Relaxed structures from a DFT study of an adlayer of NH on Mo/Si-terminated tetragonal MoSi2(110)

They can include metastable forms and reference structures, such as a clean host or a free molecule. Learned potentials proposed many of the starting structures, and made any amorphous part.

A slab (H17Mo28N17Si56), relaxed in rev-vdW-DF2 with the first 42 atoms held:
118
Lattice="12.0174 0 0 -6.0044 10.4182 0 0 0 22.5" pbc="T T F"
Si 10.746 0.245 6
Mo 8.155 0.744 6
Si 5.564 1.243 6
Si 3.021 1.733 6
Mo 0.43 2.232 6
Si 9.857 2.732 6
Si 7.314 3.222 6
Mo 4.723 3.721 6
Si 2.132 4.22 6
Si -0.411 4.71 6
Mo -3.002 5.209 6
Si 6.424 5.708 6
Si 3.881 6.198 6
Mo 1.29 6.697 6
Si -1.301 7.197 6
Si -3.844 7.686 6
Mo 5.583 8.186 6
Si 2.992 8.685 6
Si 0.449 9.175 6
Mo -2.142 9.674 6
Si -4.733 10.173 6
Mo 0 0 8.274
Si 9.426 0.499 8.274
Si 6.884 0.989 8.274
Mo 4.293 1.488 8.274
Si 1.702 1.988 8.274
Si -0.841 2.477 8.274
Mo 8.585 2.977 8.274
Si 5.994 3.476 8.274
Si 3.451 3.966 8.274
Mo 0.86 4.465 8.274
Si -1.731 4.964 8.274
Si 7.744 5.454 8.274
Mo 5.153 5.953 8.274
Si 2.562 6.452 8.274
Si 0.019 6.942 8.274
Mo -2.572 7.441 8.274
Si 6.854 7.941 8.274
Si 4.312 8.431 8.274
Mo 1.721 8.93 8.274
Si -0.871 9.429 8.274
Si -3.413 9.919 8.274
Mo -2.973 5.197 10.449
Mo 8.196 0.746 10.495
Si 2.981 1.748 10.547
Mo 0.447 2.236 10.46
Si 7.311 3.191 10.54
Mo 4.682 3.699 10.504
Si 2.073 4.294 10.469
Mo 1.275 6.723 10.486
Si -1.264 7.161 10.499
Si 0.469 9.239 10.491
Mo -2.156 9.669 10.523
Si -4.71 10.197 10.505
Si 10.738 0.29 10.553
Si -0.456 4.682 10.604
Si 6.473 5.643 10.639
Si -3.851 7.617 10.568
Mo 5.589 8.176 10.608
Si 3.006 8.636 10.575
Si 5.585 1.262 10.677
Si 9.898 2.723 10.722
Si 3.876 6.179 10.665
Si 3.184 3.888 12.534
Mo -2.492 7.548 12.65
Mo 6.011 10.225 12.631
Si 0.085 7.125 12.709
Mo 1.681 9.002 12.656
Si -0.837 9.538 12.682
Si -3.474 9.821 12.726
Mo 4.228 1.523 12.831
Mo 8.417 3.174 12.795
Mo 0.884 4.514 12.811
Si 1.088 2.131 12.857
Si -2.22 5.063 12.872
Mo 5.307 5.584 12.885
Si 6.789 7.788 12.949
Si 8.885 0.687 13.011
Si 5.931 3.232 12.986
Si 4.056 8.174 13.003
N -0.827 5.831 13.61
N 2.089 0.921 13.689
N 10.46 0.668 13.946
N 4.322 3.692 13.864
N -2.152 9.197 13.909
N 3.801 6.689 14.022
N 5.544 8.652 13.97
N 0.003 2.92 14.074
Si 2.155 6.154 14.084
Si 6.26 1.08 14.242
Si 10.325 2.421 14.244
Si 7.448 5.599 14.239
N -4.029 7.258 14.198
N 1.127 7.557 14.212
N 7.697 0.066 14.302
N 8.855 4.656 14.324
N 6.975 2.669 14.39
H -0.815 5.843 14.636
H 2.23 0.918 14.708
H 10.45 0.042 14.761
H 4.024 3.791 14.844
H 4.363 6.627 14.898
H -2.014 9.548 14.869
H 0.443 3.074 14.99
N 1.721 4.813 15.006
H 5.596 8.712 14.994
N 4.796 0.934 15.092
N 5.999 5.607 15.103
H -3.823 7.789 15.052
H 0.698 7.911 15.073
H 2.045 10.177 15.215
H 7.26 3.119 15.267
H 5.68 4.742 15.546
H 4.618 1.73 15.718
H 0.962 4.939 15.687
N 10.057 2.56 15.969
H 9.494 3.362 16.252
H 9.809 1.733 16.508

A slab (H17Mo28N17Si56), relaxed in rev-vdW-DF2 with the first 42 atoms held:
118
Lattice="12.0174 0 0 -6.0044 10.4182 0 0 0 22.5" pbc="T T F"
Si 10.746 0.245 6
Mo 8.155 0.744 6
Si 5.564 1.243 6
Si 3.021 1.733 6
Mo 0.43 2.232 6
Si 9.857 2.732 6
Si 7.314 3.222 6
Mo 4.723 3.721 6
Si 2.132 4.22 6
Si -0.411 4.71 6
Mo -3.002 5.209 6
Si 6.424 5.708 6
Si 3.881 6.198 6
Mo 1.29 6.697 6
Si -1.301 7.197 6
Si -3.844 7.686 6
Mo 5.583 8.186 6
Si 2.992 8.685 6
Si 0.449 9.175 6
Mo -2.142 9.674 6
Si -4.733 10.173 6
Mo 0 0 8.274
Si 9.426 0.499 8.274
Si 6.884 0.989 8.274
Mo 4.293 1.488 8.274
Si 1.702 1.988 8.274
Si -0.841 2.477 8.274
Mo 8.585 2.977 8.274
Si 5.994 3.476 8.274
Si 3.451 3.966 8.274
Mo 0.86 4.465 8.274
Si -1.731 4.964 8.274
Si 7.744 5.454 8.274
Mo 5.153 5.953 8.274
Si 2.562 6.452 8.274
Si 0.019 6.942 8.274
Mo -2.572 7.441 8.274
Si 6.854 7.941 8.274
Si 4.312 8.431 8.274
Mo 1.721 8.93 8.274
Si -0.871 9.429 8.274
Si -3.413 9.919 8.274
Mo 0.437 2.215 10.409
Si 9.929 2.733 10.432
Si 10.75 0.238 10.536
Si 2.967 1.747 10.457
Si 2.148 4.202 10.523
Mo 9.03 5.175 10.466
Mo 1.225 6.672 10.546
Si -3.825 7.626 10.492
Mo 5.581 8.223 10.474
Si 2.989 8.639 10.537
Si -4.744 10.194 10.535
Mo 8.107 0.775 10.622
Si 5.507 1.287 10.624
Si 7.328 3.28 10.56
Mo 4.806 3.751 10.595
Si 6.455 5.746 10.577
Si 3.83 6.26 10.598
Si 0.406 9.144 10.581
Mo -2.123 9.648 10.625
Si -0.391 4.683 10.69
Si -1.308 7.122 10.669
Mo 8.806 3.108 12.57
Si 6.927 7.983 12.554
Mo 3.809 1.673 12.737
Si -0.798 2.371 12.663
Si 3.486 4.32 12.717
Mo 1.865 9.084 12.657
Mo -0.001 0.01 12.814
Si 9.557 0.574 12.784
Mo 1.179 3.961 12.834
Mo 5.038 6.257 12.797
Mo -2.797 7.422 12.807
Si -3.521 9.907 12.768
Si 5.894 3.728 12.95
Si 7.023 0.992 12.956
Si 0.433 6.748 13.012
Si 4.216 8.571 13.001
Si -0.996 9.406 13.021
Si -1.54 4.589 13.43
N 5.451 0.578 13.622
N 7.053 2.608 13.596
N -1.134 6.246 13.726
N 0.218 8.373 13.791
N 4.479 3.318 13.877
N 6.448 5.117 13.917
N 5.783 8.239 13.9
N 8.281 0.351 14.041
Si 8.051 5.676 13.969
N -2.431 9.169 14.016
N -0.502 3.417 14.168
N 1.442 5.832 14.198
Si 3.046 6.561 14.181
Si 1.657 1.934 14.257
N 9.031 4.313 14.44
N 2.985 8.272 14.383
H 5.315 0.73 14.631
H 7.146 2.689 14.613
N 0.362 0.862 14.737
H -1.165 6.488 14.727
H 4.266 3.03 14.845
H 5.935 5.255 14.813
H 0.308 8.433 14.813
N 3.157 1.477 14.922
N -3.695 7.053 14.916
H 5.994 8.082 14.894
H -2.655 8.934 14.984
H 8.341 0.261 15.056
H -0.44 2.984 15.092
H 1.044 5.683 15.135
N 4.288 5.955 15.143
H 3.151 0.539 15.334
H 2.923 8.764 15.28
H 0.641 0.157 15.432
H 9.069 3.853 15.353
H 4.135 4.961 15.354
H -2.937 6.949 15.606

A slab (H17Mo28N17Si56), relaxed in rev-vdW-DF2 with the first 42 atoms held:
118
Lattice="12.0174 0 0 -6.0044 10.4182 0 0 0 22.5" pbc="T T F"
Si 10.746 0.245 6
Mo 8.155 0.744 6
Si 5.564 1.243 6
Si 3.021 1.733 6
Mo 0.43 2.232 6
Si 9.857 2.732 6
Si 7.314 3.222 6
Mo 4.723 3.721 6
Si 2.132 4.22 6
Si -0.411 4.71 6
Mo -3.002 5.209 6
Si 6.424 5.708 6
Si 3.881 6.198 6
Mo 1.29 6.697 6
Si -1.301 7.197 6
Si -3.844 7.686 6
Mo 5.583 8.186 6
Si 2.992 8.685 6
Si 0.449 9.175 6
Mo -2.142 9.674 6
Si -4.733 10.173 6
Mo 0 0 8.274
Si 9.426 0.499 8.274
Si 6.884 0.989 8.274
Mo 4.293 1.488 8.274
Si 1.702 1.988 8.274
Si -0.841 2.477 8.274
Mo 8.585 2.977 8.274
Si 5.994 3.476 8.274
Si 3.451 3.966 8.274
Mo 0.86 4.465 8.274
Si -1.731 4.964 8.274
Si 7.744 5.454 8.274
Mo 5.153 5.953 8.274
Si 2.562 6.452 8.274
Si 0.019 6.942 8.274
Mo -2.572 7.441 8.274
Si 6.854 7.941 8.274
Si 4.312 8.431 8.274
Mo 1.721 8.93 8.274
Si -0.871 9.429 8.274
Si -3.413 9.919 8.274
Si 10.707 0.301 10.535
Mo 8.184 0.735 10.485
Mo 0.445 2.233 10.461
Mo 4.698 3.687 10.511
Si 2.075 4.287 10.473
Mo -2.966 5.227 10.481
Mo 1.294 6.715 10.468
Si -3.856 7.628 10.535
Si 3.018 8.626 10.54
Si 0.47 9.194 10.502
Mo -2.159 9.665 10.496
Si -4.746 10.211 10.455
Si 2.986 1.737 10.551
Si 7.325 3.198 10.563
Si -0.436 4.721 10.636
Si 6.471 5.659 10.609
Si -1.235 7.193 10.593
Mo 5.578 8.174 10.596
Si 5.606 1.244 10.664
Si 9.895 2.729 10.735
Si 3.884 6.165 10.657
Si 3.193 3.825 12.521
Si -3.604 9.786 12.536
Mo 1.736 8.896 12.614
Si -0.759 9.594 12.642
Mo 5.963 10.203 12.582
Mo -2.58 7.589 12.705
Mo 8.405 3.164 12.82
Mo 0.911 4.455 12.816
Mo 4.26 1.425 12.856
Si 1.126 2.071 12.857
Si -2.175 5.029 12.863
Mo 5.394 5.549 12.9
Si 8.87 0.68 13.004
Si 5.938 3.173 13.026
Si 6.846 7.76 12.982
Si 4.094 8.129 12.986
Si -0.071 7.321 13.217
N 2.119 0.798 13.648
N -0.759 5.725 13.684
N 10.431 0.62 13.948
N 4.328 3.639 13.855
N 5.575 8.634 13.942
Si 2.24 6.09 14.018
N 3.888 6.627 13.987
N -1.257 8.52 14.024
N 0.073 2.827 14.083
Si 6.251 1.053 14.289
Si 10.389 2.363 14.326
Si 7.452 5.719 14.326
N 1.292 7.516 14.349
N 1.648 10.415 14.251
N 8.817 4.703 14.363
N -4.008 7.363 14.372
N 6.972 2.628 14.461
H 2.241 0.716 14.665
H -0.84 5.614 14.707
H 3.999 3.76 14.824
H 4.412 10.415 14.766
H 4.416 6.576 14.887
N 4.736 0.787 15.024
H 0.505 3 15
N 1.821 4.746 14.954
H 5.614 8.751 14.962
H -1.465 8.915 14.952
N 5.995 5.559 15.144
H 9.282 4.174 15.207
H -3.88 7.911 15.23
H 2.047 10.144 15.158
H 7.237 3.09 15.336
H 1.161 7.952 15.266
H 5.726 4.67 15.569
H 4.423 1.528 15.664
H 1.094 4.871 15.67
N 10.108 2.887 15.895
H 9.374 2.441 16.454

A slab (H18Mo28N18Si56), relaxed in rev-vdW-DF2 with the first 42 atoms held:
120
Lattice="12.0174 0 0 -6.0044 10.4182 0 0 0 22.5" pbc="T T F"
Si 10.746 0.245 6
Mo 8.155 0.744 6
Si 5.564 1.243 6
Si 3.021 1.733 6
Mo 0.43 2.232 6
Si 9.857 2.732 6
Si 7.314 3.222 6
Mo 4.723 3.721 6
Si 2.132 4.22 6
Si -0.411 4.71 6
Mo -3.002 5.209 6
Si 6.424 5.708 6
Si 3.881 6.198 6
Mo 1.29 6.697 6
Si -1.301 7.197 6
Si -3.844 7.686 6
Mo 5.583 8.186 6
Si 2.992 8.685 6
Si 0.449 9.175 6
Mo -2.142 9.674 6
Si -4.733 10.173 6
Mo 0 0 8.274
Si 9.426 0.499 8.274
Si 6.884 0.989 8.274
Mo 4.293 1.488 8.274
Si 1.702 1.988 8.274
Si -0.841 2.477 8.274
Mo 8.585 2.977 8.274
Si 5.994 3.476 8.274
Si 3.451 3.966 8.274
Mo 0.86 4.465 8.274
Si -1.731 4.964 8.274
Si 7.744 5.454 8.274
Mo 5.153 5.953 8.274
Si 2.562 6.452 8.274
Si 0.019 6.942 8.274
Mo -2.572 7.441 8.274
Si 6.854 7.941 8.274
Si 4.312 8.431 8.274
Mo 1.721 8.93 8.274
Si -0.871 9.429 8.274
Si -3.413 9.919 8.274
Mo 0.441 2.223 10.411
Si 10.728 0.249 10.521
Mo 8.182 0.772 10.489
Si 2.978 1.719 10.537
Si 9.867 2.743 10.492
Si 7.354 3.197 10.537
Mo 4.728 3.762 10.513
Si 2.085 4.218 10.499
Mo -2.998 5.209 10.461
Mo 1.24 6.677 10.549
Mo 5.564 8.185 10.515
Si 0.409 9.209 10.518
Mo -2.116 9.649 10.513
Si 5.59 1.223 10.574
Si -0.435 4.71 10.569
Si 6.463 5.751 10.605
Si -1.309 7.178 10.607
Si 2.994 8.652 10.578
Si 3.849 6.216 10.677
Si -3.87 7.718 10.721
Si -4.72 10.144 10.655
Si -0.755 2.632 12.435
Mo 4.308 1.69 12.606
Si 3.266 3.945 12.617
Mo 1.654 9.097 12.643
Mo 11.912 0.061 12.735
Si 6.206 3.467 12.654
Si 9.387 0.306 12.802
Mo 8.775 3.078 12.759
Si 7.885 5.395 12.751
Si 2.342 0.302 12.878
Mo 0.874 4.447 12.867
Mo 5.13 5.624 12.876
Si 0.336 6.897 12.852
Mo -2.512 7.387 12.886
Si 4.908 8.254 12.967
Si -1.294 9.704 13.07
N 10.416 1.523 13.643
N -1.106 5.852 13.614
Si 6.733 0.755 13.659
N 4.662 3.514 13.738
N -0.373 8.303 13.681
N -2.958 9.327 13.742
N 3.294 8.114 13.777
N 7.06 2.443 13.853
Si 3.088 6.382 13.939
Si -1.439 4.194 14.082
N 1.232 1.054 14.184
N 6.837 5.842 14.172
N 1.393 6.165 14.174
Si 7.492 7.469 14.189
N 6.189 8.694 14.246
N 8.198 0.064 14.309
N 5.168 0.478 14.364
Si 1.622 2.749 14.566
H -1.014 6.274 14.56
H 10.443 1.585 14.668
H -0.401 8.258 14.712
H 3.316 8.521 14.72
H 7.059 2.799 14.818
H 4.423 3.364 14.752
H -3.011 9.228 14.771
N 0.076 3.695 14.928
N 9.119 3.949 14.868
H 1.261 0.482 15.041
H 6.746 5.303 15.04
N 4.286 6.017 15.049
H 1.101 6.035 15.149
N -3.067 7.286 15.114
H 5.807 8.814 15.194
H 2.368 10.071 15.229
H 4.731 0.681 15.27
H 4.209 5.106 15.517
H -3.07 6.331 15.507
H 9.053 3.204 15.571
N 2.815 2.978 15.697
H 0.342 4.316 15.71
H 2.634 2.753 16.679

A slab (H18Mo28N18Si56), relaxed in rev-vdW-DF2 with the first 42 atoms held:
120
Lattice="12.0174 0 0 -6.0044 10.4182 0 0 0 22.5" pbc="T T F"
Si 10.746 0.245 6
Mo 8.155 0.744 6
Si 5.564 1.243 6
Si 3.021 1.733 6
Mo 0.43 2.232 6
Si 9.857 2.732 6
Si 7.314 3.222 6
Mo 4.723 3.721 6
Si 2.132 4.22 6
Si -0.411 4.71 6
Mo -3.002 5.209 6
Si 6.424 5.708 6
Si 3.881 6.198 6
Mo 1.29 6.697 6
Si -1.301 7.197 6
Si -3.844 7.686 6
Mo 5.583 8.186 6
Si 2.992 8.685 6
Si 0.449 9.175 6
Mo -2.142 9.674 6
Si -4.733 10.173 6
Mo 0 0 8.274
Si 9.426 0.499 8.274
Si 6.884 0.989 8.274
Mo 4.293 1.488 8.274
Si 1.702 1.988 8.274
Si -0.841 2.477 8.274
Mo 8.585 2.977 8.274
Si 5.994 3.476 8.274
Si 3.451 3.966 8.274
Mo 0.86 4.465 8.274
Si -1.731 4.964 8.274
Si 7.744 5.454 8.274
Mo 5.153 5.953 8.274
Si 2.562 6.452 8.274
Si 0.019 6.942 8.274
Mo -2.572 7.441 8.274
Si 6.854 7.941 8.274
Si 4.312 8.431 8.274
Mo 1.721 8.93 8.274
Si -0.871 9.429 8.274
Si -3.413 9.919 8.274
Mo 0.438 2.213 10.412
Si 10.717 0.246 10.496
Mo 8.166 0.764 10.5
Si 9.887 2.73 10.473
Si 7.361 3.212 10.509
Mo 4.713 3.734 10.496
Si 2.074 4.216 10.489
Mo 9.012 5.2 10.487
Mo 1.242 6.677 10.532
Mo 5.571 8.193 10.489
Si 0.401 9.199 10.529
Si 5.6 1.26 10.611
Si 2.988 1.749 10.575
Si -0.432 4.706 10.584
Si 6.471 5.748 10.606
Si 3.848 6.245 10.643
Si -1.309 7.172 10.598
Si 2.997 8.652 10.56
Mo -2.116 9.688 10.572
Si -4.737 10.133 10.606
Si -3.87 7.698 10.755
Si -0.745 2.586 12.468
Si 6.24 3.433 12.623
Si 3.33 4.101 12.555
Mo 1.677 9.057 12.619
Mo 8.768 3.019 12.686
Mo 5.892 10.417 12.686
Si 2.37 0.116 12.776
Si 9.429 0.267 12.784
Mo 4.199 1.778 12.793
Mo 5.129 5.701 12.798
Mo 0.862 4.399 12.89
Si 0.428 6.869 12.872
Mo -2.471 7.393 12.9
Si 4.847 8.24 12.957
Si -1.144 9.661 13
Si 8.12 5.322 13.05
Si 6.847 0.772 13.503
N -1.046 5.866 13.518
N 10.394 1.536 13.664
N 4.848 3.698 13.705
N -0.299 8.261 13.696
N -2.828 9.319 13.75
Si 1.995 2.458 13.847
N 3.271 8.082 13.834
N 7.111 2.431 13.867
N 1.155 0.914 14.048
Si -1.448 4.241 14.031
Si 3.12 6.358 14.033
N 6.809 5.919 14.118
Si 7.499 7.533 14.146
N 8.244 0.039 14.237
N 5.316 0.445 14.23
N 1.425 6.088 14.202
N 6.163 8.706 14.214
N 8.948 4.327 14.497
H -0.919 6.21 14.495
H 10.418 1.54 14.692
H 4.713 3.504 14.709
H -0.337 8.217 14.725
H 3.278 8.539 14.754
H -2.903 9.204 14.776
N 3.299 2.219 14.937
H 7.09 2.685 14.861
H 1.177 0.482 14.979
N -0.085 3.966 15.017
H 6.477 5.513 15
H 1.052 5.708 15.089
N -3.104 7.354 15.148
H 4.959 0.563 15.18
N 4.306 6.008 15.157
H 5.801 8.851 15.167
H 2.357 10.108 15.19
H 8.464 4.049 15.354
H 3.135 1.378 15.506
H 0.018 3.065 15.491
H 4.258 5.075 15.578
H -3.111 6.444 15.625

A slab (H18Mo28N18Si56), relaxed in rev-vdW-DF2 with the first 42 atoms held:
120
Lattice="12.0174 0 0 -6.0044 10.4182 0 0 0 22.5" pbc="T T F"
Si 10.746 0.245 6
Mo 8.155 0.744 6
Si 5.564 1.243 6
Si 3.021 1.733 6
Mo 0.43 2.232 6
Si 9.857 2.732 6
Si 7.314 3.222 6
Mo 4.723 3.721 6
Si 2.132 4.22 6
Si -0.411 4.71 6
Mo -3.002 5.209 6
Si 6.424 5.708 6
Si 3.881 6.198 6
Mo 1.29 6.697 6
Si -1.301 7.197 6
Si -3.844 7.686 6
Mo 5.583 8.186 6
Si 2.992 8.685 6
Si 0.449 9.175 6
Mo -2.142 9.674 6
Si -4.733 10.173 6
Mo 0 0 8.274
Si 9.426 0.499 8.274
Si 6.884 0.989 8.274
Mo 4.293 1.488 8.274
Si 1.702 1.988 8.274
Si -0.841 2.477 8.274
Mo 8.585 2.977 8.274
Si 5.994 3.476 8.274
Si 3.451 3.966 8.274
Mo 0.86 4.465 8.274
Si -1.731 4.964 8.274
Si 7.744 5.454 8.274
Mo 5.153 5.953 8.274
Si 2.562 6.452 8.274
Si 0.019 6.942 8.274
Mo -2.572 7.441 8.274
Si 6.854 7.941 8.274
Si 4.312 8.431 8.274
Mo 1.721 8.93 8.274
Si -0.871 9.429 8.274
Si -3.413 9.919 8.274
Mo 0.425 2.206 10.425
Si 7.407 3.172 10.442
Si 10.754 0.213 10.514
Mo 8.215 0.733 10.504
Si 9.92 2.725 10.544
Mo 4.732 3.725 10.499
Si 2.075 4.24 10.537
Mo 1.242 6.709 10.502
Si -3.914 7.686 10.523
Mo 5.536 8.155 10.492
Mo -2.153 9.695 10.502
Si 5.606 1.244 10.567
Si 2.97 1.736 10.62
Si -0.386 4.756 10.574
Mo -2.965 5.191 10.575
Si 6.455 5.721 10.626
Si 3.819 6.191 10.648
Si -1.33 7.236 10.595
Si 2.952 8.641 10.636
Si 0.463 9.185 10.555
Si -4.744 10.152 10.586
Si 6.259 3.346 12.488
Si -0.56 2.602 12.561
Si 3.35 3.838 12.583
Si -0.892 9.524 12.604
Si 9.524 0.331 12.7
Mo 4.288 1.643 12.784
Mo 8.611 2.949 12.782
Si -1.445 5.2 12.8
Mo 5.122 5.551 12.824
Mo -2.946 7.672 12.831
Mo 5.987 10.199 12.756
Mo 0.934 4.367 12.868
Si 4.706 8.084 12.903
Mo 1.486 9.1 12.923
Si -3.4 10.196 12.915
Si 7.91 5.35 13.018
N 5.995 0.409 13.65
N 10.602 1.53 13.614
N 5.047 3.529 13.742
N 3.086 7.888 13.67
Si 2.938 6.111 13.793
N -1.293 6.694 13.809
Si 0.334 7.264 13.846
N -2.114 9.293 13.85
N 9.347 4.552 13.911
Si 7.445 1.283 13.964
N 1.426 0.461 14.161
Si 7.075 7.496 14.235
N 2.581 10.389 14.215
Si 2.27 2.012 14.298
N 6.73 5.777 14.287
N 1.286 5.9 14.385
N 5.724 8.607 14.351
H 10.604 1.61 14.635
H -0.229 10.354 14.56
N 1.191 3.253 14.726
H 5.116 3.32 14.747
H 3.146 8.153 14.662
H -1.672 6.585 14.759
H -2.149 9.033 14.846
N 7.72 2.642 14.894
H 9.45 4.399 14.917
N 4.163 5.897 14.933
N 0.593 8.568 14.922
N 3.773 1.688 15.016
H -4.673 10.349 15.04
H 6.504 5.229 15.123
H 2.915 10.047 15.119
N -3.568 7.753 15.186
H 5.259 8.725 15.258
H 4.232 4.996 15.415
H 1.227 5.612 15.37
H 3.845 0.785 15.498
H 1.48 3.8 15.546
H 8.384 2.641 15.675
H -3.362 6.89 15.711
H 1.309 8.453 15.65

A slab (H18Mo28N18Si56), relaxed in rev-vdW-DF2 with the first 42 atoms held:
120
Lattice="12.0174 0 0 -6.0044 10.4182 0 0 0 22.5" pbc="T T F"
Si 10.746 0.245 6
Mo 8.155 0.744 6
Si 5.564 1.243 6
Si 3.021 1.733 6
Mo 0.43 2.232 6
Si 9.857 2.732 6
Si 7.314 3.222 6
Mo 4.723 3.721 6
Si 2.132 4.22 6
Si -0.411 4.71 6
Mo -3.002 5.209 6
Si 6.424 5.708 6
Si 3.881 6.198 6
Mo 1.29 6.697 6
Si -1.301 7.197 6
Si -3.844 7.686 6
Mo 5.583 8.186 6
Si 2.992 8.685 6
Si 0.449 9.175 6
Mo -2.142 9.674 6
Si -4.733 10.173 6
Mo 0 0 8.274
Si 9.426 0.499 8.274
Si 6.884 0.989 8.274
Mo 4.293 1.488 8.274
Si 1.702 1.988 8.274
Si -0.841 2.477 8.274
Mo 8.585 2.977 8.274
Si 5.994 3.476 8.274
Si 3.451 3.966 8.274
Mo 0.86 4.465 8.274
Si -1.731 4.964 8.274
Si 7.744 5.454 8.274
Mo 5.153 5.953 8.274
Si 2.562 6.452 8.274
Si 0.019 6.942 8.274
Mo -2.572 7.441 8.274
Si 6.854 7.941 8.274
Si 4.312 8.431 8.274
Mo 1.721 8.93 8.274
Si -0.871 9.429 8.274
Si -3.413 9.919 8.274
Si 7.411 3.161 10.441
Si 10.764 0.222 10.523
Mo 8.208 0.711 10.502
Mo 0.421 2.225 10.47
Mo 4.739 3.704 10.499
Si 2.101 4.259 10.488
Mo 1.253 6.726 10.457
Si -3.913 7.671 10.522
Mo 5.536 8.156 10.499
Si 0.467 9.176 10.548
Mo -2.162 9.686 10.512
Si 5.598 1.232 10.564
Si 2.956 1.724 10.632
Si 9.933 2.729 10.58
Si -0.393 4.762 10.57
Mo -2.975 5.189 10.566
Si 6.454 5.709 10.615
Si 3.824 6.169 10.62
Si -1.325 7.222 10.598
Si 2.96 8.634 10.643
Si -4.751 10.144 10.591
Si 6.254 3.285 12.485
Si 3.292 3.74 12.583
Si -0.872 9.474 12.593
Si 9.542 0.379 12.677
Mo 0.969 4.539 12.699
Mo 4.259 1.583 12.815
Mo 8.575 2.916 12.759
Si -1.457 5.098 12.815
Mo 5.108 5.488 12.797
Mo -2.935 7.608 12.832
Mo 6.025 10.169 12.813
Si -0.09 2.437 12.872
Si 4.669 8.019 12.87
Mo 1.495 9.057 12.909
Si -3.401 10.092 12.926
Si 7.888 5.307 12.99
N 6.004 0.367 13.644
N 10.574 1.614 13.612
N 5.036 3.48 13.727
N 3.07 7.824 13.664
Si 2.915 6.046 13.796
N -1.291 6.611 13.807
Si 0.339 7.203 13.848
N -2.076 9.217 13.844
N 9.311 4.491 13.905
Si 7.452 1.245 13.958
Si 7.06 7.432 14.193
N 2.614 10.358 14.18
N 1.471 0.209 14.326
Si 2.307 1.76 14.301
N 0.987 2.915 14.303
N 6.708 5.721 14.264
N 5.692 8.527 14.3
N 1.279 5.838 14.431
H 10.449 1.599 14.63
H -0.207 10.297 14.55
H 5.112 3.291 14.736
H 3.142 8.095 14.655
H -1.671 6.493 14.756
H -2.067 8.994 14.846
N 7.717 2.572 14.942
H 9.362 4.322 14.912
N 4.166 5.83 14.905
N 0.593 8.524 14.911
N 3.765 1.697 15.133
H 6.493 5.177 15.105
H -4.498 9.991 15.136
H 2.96 10.009 15.078
H 0.476 3.035 15.188
N -3.602 7.719 15.162
H 5.248 8.673 15.213
H 4.233 4.931 15.392
H 1.184 5.437 15.37
H 1.304 8.406 15.645
H 3.938 0.839 15.669
H 8.414 2.483 15.693
H -3.388 6.871 15.709

A slab (H19Mo28N19Si56), relaxed in rev-vdW-DF2 with the first 42 atoms held:
122
Lattice="12.0174 0 0 -6.0044 10.4182 0 0 0 22.5" pbc="T T F"
Si 10.746 0.245 6
Mo 8.155 0.744 6
Si 5.564 1.243 6
Si 3.021 1.733 6
Mo 0.43 2.232 6
Si 9.857 2.732 6
Si 7.314 3.222 6
Mo 4.723 3.721 6
Si 2.132 4.22 6
Si -0.411 4.71 6
Mo -3.002 5.209 6
Si 6.424 5.708 6
Si 3.881 6.198 6
Mo 1.29 6.697 6
Si -1.301 7.197 6
Si -3.844 7.686 6
Mo 5.583 8.186 6
Si 2.992 8.685 6
Si 0.449 9.175 6
Mo -2.142 9.674 6
Si -4.733 10.173 6
Mo 0 0 8.274
Si 9.426 0.499 8.274
Si 6.884 0.989 8.274
Mo 4.293 1.488 8.274
Si 1.702 1.988 8.274
Si -0.841 2.477 8.274
Mo 8.585 2.977 8.274
Si 5.994 3.476 8.274
Si 3.451 3.966 8.274
Mo 0.86 4.465 8.274
Si -1.731 4.964 8.274
Si 7.744 5.454 8.274
Mo 5.153 5.953 8.274
Si 2.562 6.452 8.274
Si 0.019 6.942 8.274
Mo -2.572 7.441 8.274
Si 6.854 7.941 8.274
Si 4.312 8.431 8.274
Mo 1.721 8.93 8.274
Si -0.871 9.429 8.274
Si -3.413 9.919 8.274
Mo -2.995 5.228 10.425
Mo 1.288 6.698 10.446
Mo 8.195 0.729 10.482
Mo 0.399 2.247 10.507
Si 9.883 2.748 10.523
Si 7.393 3.203 10.51
Si -0.448 4.774 10.474
Si -1.291 7.263 10.543
Mo 5.596 8.17 10.497
Si 3.01 8.616 10.51
Si -4.781 10.163 10.547
Si 10.746 0.239 10.582
Si 2.989 1.78 10.575
Mo 4.725 3.709 10.575
Si 2.083 4.235 10.564
Si 3.862 6.172 10.584
Si -3.857 7.707 10.577
Si 0.467 9.166 10.618
Mo -2.164 9.705 10.559
Si 5.656 1.214 10.713
Si 6.471 5.717 10.668
Si 2.466 0.03 12.609
Si 6.249 3.415 12.584
Si -1.846 5.423 12.557
Si 4.318 8.149 12.623
Si -0.829 2.421 12.698
Si 3.209 4.129 12.705
Mo 0.709 4.624 12.652
Mo 1.786 8.626 12.703
Si 9.038 0.577 12.767
Mo 8.689 2.972 12.815
Mo 0.058 0.029 12.924
Si -0.692 9.386 12.922
Mo 4.516 1.525 12.975
Mo 5.172 5.619 13.082
Mo -2.73 7.973 13.087
N -1.344 3.96 13.442
Si -0.049 6.972 13.49
N 3.817 9.638 13.532
N 4.714 3.557 13.646
N -3.066 5.98 13.748
Si 2.368 6.408 13.741
N 2.024 3.288 13.834
N -2.255 10.041 13.813
N 5.388 7.522 13.936
Si 6.517 0.806 14.222
N 8.174 1.292 14.173
N -0.212 1.785 14.233
Si 7.669 4.913 14.239
Si 1.543 1.674 14.377
Si 6.751 8.517 14.351
N 0.541 9.511 14.352
H -1.539 3.938 14.461
N 0.881 5.802 14.503
H 4.1 9.645 14.533
H -2.491 6.167 14.613
N -1.279 7.402 14.617
H 4.889 3.452 14.665
H 2.191 3.775 14.733
N 3.672 5.936 14.731
H 4.795 7.273 14.769
H -2.533 10.161 14.814
N 6.218 5.309 14.915
N -3.74 8.155 14.894
H -0.798 1.516 15.028
N 8.616 3.699 14.964
H 8.678 1.341 15.064
N 5.324 1.609 15.072
N 5.956 9.813 15.074
H 0.442 9.013 15.238
H 3.617 5.203 15.443
H 0.585 5.413 15.401
H -1.223 8.083 15.376
H 8.013 3.111 15.551
H 4.635 1.153 15.68
H 5.985 5.885 15.722
H -3.491 7.54 15.669
H -5.417 10.342 15.696
N 2.238 1.109 15.766
H 2.527 1.802 16.462
